Relaxed point defects in CuAl3Zn2O8 (R-3m)

Each is one defect in a periodic cell, named by the atoms that it adds and removes. Nearby atoms may have rearranged, and its site needn't be the most stable one. Unless it was free, the lattice is the bulk crystal's, which may come from another functional.

One O vacancy (Al24Cu8O63Zn16, net moment 0.5 μB), relaxed in r2SCAN:
111
Lattice="5.7224 9.9114 0 0 -19.8228 0 0 6.6076 -9.4622" pbc="T T T"
Cu 2.908 1.625 -9.452
Cu 5.722 6.608 -9.46
Zn 0.324 -10.098 -9.035
Zn 2.863 -4.957 -8.892
Zn 0.018 0.001 -8.89
Zn 2.869 4.94 -8.89
O 1.565 -8.998 -8.162
O 5.714 -1.812 -8.162
O 1.302 5.852 -8.157
O 4.167 10.814 -8.157
O 2.857 -6.756 -8.146
O 1.303 -4.056 -8.143
O 4.418 -4.052 -8.146
O 2.843 -1.625 -8.071
O 1.653 0.863 -8.148
O 2.94 3.093 -8.148
O 0.021 3.292 -8.102
O 5.689 3.306 -8.071
O 4.424 5.86 -8.149
O 5.72 8.106 -8.149
O 2.844 8.269 -8.095
Al 1.421 -7.426 -7.094
Al 0.013 -4.926 -7.078
Al 1.411 -2.504 -7.078
Al 4.281 -2.473 -7.094
Al 1.442 2.472 -7.133
Al 0.006 4.951 -7.104
Al 1.432 7.426 -7.085
Al 4.286 7.437 -7.096
Al 2.868 9.914 -7.085
Al 4.299 12.386 -7.104
Al 2.7 -0.083 -6.965
Al 4.283 2.659 -6.965
O 2.939 1.607 -6.161
O 2.855 -8.261 -6.11
O 5.721 -3.297 -6.11
O 4.157 -0.849 -6.118
O 0.03 1.785 -6.067
O 5.675 1.78 -6.118
O 1.33 4.037 -6.067
O 5.716 6.611 -6.096
O 1.552 -10.807 -6.047
O 1.296 -5.864 -6.031
O 4.443 -5.869 -6.043
O 2.865 -3.146 -6.031
O 1.489 -0.948 -5.978
O 4.427 4.14 -5.978
O 2.855 6.774 -6.041
O 4.145 9.008 -6.041
Zn 2.873 -4.963 -5.3
Zn 5.712 0.006 -5.305
Zn 2.824 5.001 -5.274
Zn 5.664 9.921 -5.274
Cu 2.848 -11.556 -4.726
Cu 0.018 -6.594 -4.705
Cu 2.859 -1.674 -4.705
Cu 0.011 3.297 -4.746
Zn 2.853 -8.251 -4.156
Zn 5.711 -3.301 -4.156
Zn 2.879 1.642 -4.15
Zn 5.719 6.609 -4.14
O 1.302 2.552 -3.451
O 0.002 -15.02 -3.429
O 1.554 -12.311 -3.42
O 2.855 -10.058 -3.42
O 4.426 -7.359 -3.429
O 1.304 -7.349 -3.406
O 2.868 -4.959 -3.357
O 1.544 -2.398 -3.402
O 4.155 -2.41 -3.406
O 2.859 -0.161 -3.43
O 5.72 0.002 -3.361
O 4.43 2.56 -3.43
O 5.71 4.817 -3.402
O 4.148 7.516 -3.419
O 2.855 4.964 -3.347
O 5.712 9.912 -3.347
Al 2.852 -13.206 -2.359
Al 1.424 -10.734 -2.366
Al 4.279 -10.734 -2.359
Al 0.005 -8.255 -2.364
Al 4.279 -5.774 -2.378
Al 1.427 -0.83 -2.361
Al 4.29 -0.832 -2.364
Al 1.437 4.141 -2.393
Al 4.293 4.135 -2.361
Al 5.716 11.552 -2.393
Al 1.424 -5.753 -2.344
Al 2.833 -3.312 -2.344
O 0.004 -16.522 -1.401
O 2.852 -11.558 -1.372
O 1.516 -4.179 -1.366
O 2.859 -1.645 -1.366
O 5.715 3.303 -1.366
O 1.556 -14.119 -1.3
O 1.293 -9.163 -1.301
O 4.422 -9.155 -1.3
O 2.878 -6.45 -1.288
O 4.164 -4.223 -1.288
O 5.721 -1.494 -1.301
O 4.427 0.748 -1.317
O 1.296 0.765 -1.314
O 2.847 3.45 -1.314
O 4.142 5.709 -1.301
O 5.711 8.426 -1.301
Zn 2.851 -8.256 -0.571
Zn 0.004 -3.306 -0.596
Zn 5.714 -3.297 -0.571
Zn 2.887 1.637 -0.585
Cu 2.87 4.967 -0.007
Cu 5.717 9.898 -0.007
